Relaxed point defects in SeBi2S2 (R-3m)

Each is one defect in a periodic cell, named by the atoms that it adds and removes. Nearby atoms may have rearranged, and its site needn't be the most stable one. Unless it was free, the lattice is the bulk crystal's, which may come from another functional.

Ca in place of one Bi atom (Bi19CaS20Se10, charge +1), relaxed in r2SCAN+rVV10:
50
Lattice="-10.163 3.5206 0 -4.0652 -4.6941 -9.4848 -6.0978 -5.8676 9.4848" pbc="T T T"
Bi -12.229 -2.397 -7.506
Bi -8.087 -2.371 -7.495
S -14.245 -3.568 -6.075
S -10.151 -3.494 -6.124
S -6.087 -3.487 -6.107
S -12.198 -0.04 -6.133
S -16.22 -4.717 -3.354
S -14.248 -1.182 -3.376
S -6.085 -1.153 -3.386
S -12.16 -4.657 -3.342
S -8.129 -4.642 -3.324
S -10.162 -1.189 -3.345
Bi -18.288 -5.942 -2.077
Bi -14.18 -5.848 -1.951
Bi -12.23 -2.296 -1.972
Bi -8.099 -2.313 -1.952
Bi -6.105 -5.895 -1.911
Bi -10.136 -5.739 -1.909
Bi -4.092 -2.401 -1.922
Bi -10.167 1.148 -1.927
Se -10.146 -3.65 -0.081
Se -12.173 -7.075 -0.034
Se -8.128 -7.034 0.003
Se -14.251 -3.474 0.049
Se -12.208 0.002 0.012
Se -8.125 0.034 -0.032
Se -4.015 0.021 -0.035
Se -16.31 -6.905 0.056
Se -6.094 -3.55 0.073
Bi -10.151 -8.191 1.925
Bi -16.292 -4.824 1.931
Bi -12.218 -4.694 1.973
Bi -10.204 -1.157 2.018
Bi -6.048 -1.172 1.988
Ca -14.185 -1.106 1.984
Bi -2.04 -1.149 1.97
Bi -8.128 -4.633 2.085
S -12.118 -2.389 3.336
S -14.266 -5.884 3.36
S -10.187 -5.859 3.369
S -8.14 -2.292 3.389
S -4.022 -2.199 3.352
S -6.116 -5.406 3.861
S -6.122 -4.137 5.491
S -8.215 -7.134 6.115
S -14.175 -3.573 6.108
S -10.164 -3.528 6.117
Bi -8.163 -4.806 7.416
Bi -12.172 -4.746 7.488
Se -16.221 -2.333 9.434

Ca in place of one Bi atom (Bi37CaS38Se19, charge -1), relaxed in r2SCAN+rVV10:
95
Lattice="6.0978 8.2146 9.4848 4.0652 -9.3881 9.4848 10.163 -1.1735 -9.4848" pbc="T T T"
S 12.188 -4.683 -3.347
S 6.115 -1.17 -3.346
S 10.163 -1.176 -3.348
S 12.193 2.33 -3.349
Bi 10.164 -5.858 -1.939
Bi 8.138 -2.344 -1.934
Bi 12.19 -2.345 -1.935
Bi 6.108 1.17 -1.937
Bi 10.167 1.166 -1.935
Bi 14.218 1.164 -1.937
Se 12.199 -7.063 -0.005
Se 6.094 -3.529 0.009
Se 10.166 -3.509 0.033
Se 14.242 -3.525 0.007
Se 0.004 -0.001 -0.005
Se 4.049 0.01 -0.004
Se 8.146 -0.009 0.036
Se 12.188 -0.006 0.036
Se 10.163 3.529 0.007
Se 14.25 3.531 -0.005
Ca 10.165 -1.176 1.925
Bi 10.172 -8.189 1.968
Bi 14.235 -8.214 1.966
Bi 8.128 -4.663 1.996
Bi 12.211 -4.662 1.997
Bi 2.039 -1.176 1.967
Bi 6.124 -1.199 1.996
Bi 14.211 -1.198 1.995
Bi 4.093 2.331 1.968
Bi 8.168 2.339 1.996
Bi 12.167 2.337 1.994
Bi 16.242 2.333 1.968
Bi 14.231 5.868 1.967
S 8.076 -2.382 3.344
S 12.26 -2.379 3.344
S 10.167 1.24 3.342
S 12.2 -9.381 3.369
S 6.088 -5.876 3.378
S 10.17 -5.85 3.388
S 14.251 -5.878 3.377
S 4.05 -2.359 3.377
S 16.283 -2.357 3.379
S 2.045 1.174 3.368
S 6.118 1.164 3.386
S 14.216 1.166 3.386
S 8.136 4.713 3.38
S 12.201 4.716 3.376
S 16.262 4.688 3.367
S 12.206 -7.056 6.136
S 4.06 -7.04 6.114
S 8.143 -7.047 6.127
S 6.079 -3.528 6.128
S 10.167 -3.519 6.11
S 14.242 -3.54 6.128
S 18.292 -3.531 6.114
S 4.053 -0.004 6.135
S 8.134 -0.006 6.11
S 12.193 -0.003 6.111
S 16.261 0.006 6.126
S 6.089 3.511 6.128
S 10.175 3.54 6.128
S 14.235 3.532 6.136
S 8.14 7.042 6.114
Bi 6.106 -8.224 7.522
Bi 4.062 -4.703 7.528
Bi 8.14 -4.702 7.522
Bi 12.198 -4.695 7.521
Bi 16.269 -4.696 7.527
Bi 6.1 -1.177 7.521
Bi 10.164 -1.174 7.516
Bi 14.232 -1.166 7.522
Bi 18.298 -1.165 7.524
Bi 8.124 2.343 7.521
Bi 12.195 2.347 7.522
Bi 6.088 5.865 7.522
Bi 10.161 5.876 7.528
Se 6.106 -5.868 9.489
Se 10.152 -5.853 9.475
Se 12.196 -2.352 9.483
Se 8.132 -2.346 9.483
Se 16.262 -2.346 9.489
Se 6.124 1.178 9.473
Se 10.17 1.173 9.483
Se 14.227 1.153 9.474
Se 8.132 4.69 9.489
Bi 6.116 -3.53 11.464
Bi 10.177 -3.525 11.452
Bi 14.234 -3.507 11.464
Bi 8.131 -0.007 11.451
Bi 12.2 0.009 11.45
Bi 10.157 3.512 11.463
S 8.148 -4.704 12.858
S 10.17 -1.174 12.852
S 14.237 -1.157 12.857
S 8.12 2.34 12.857
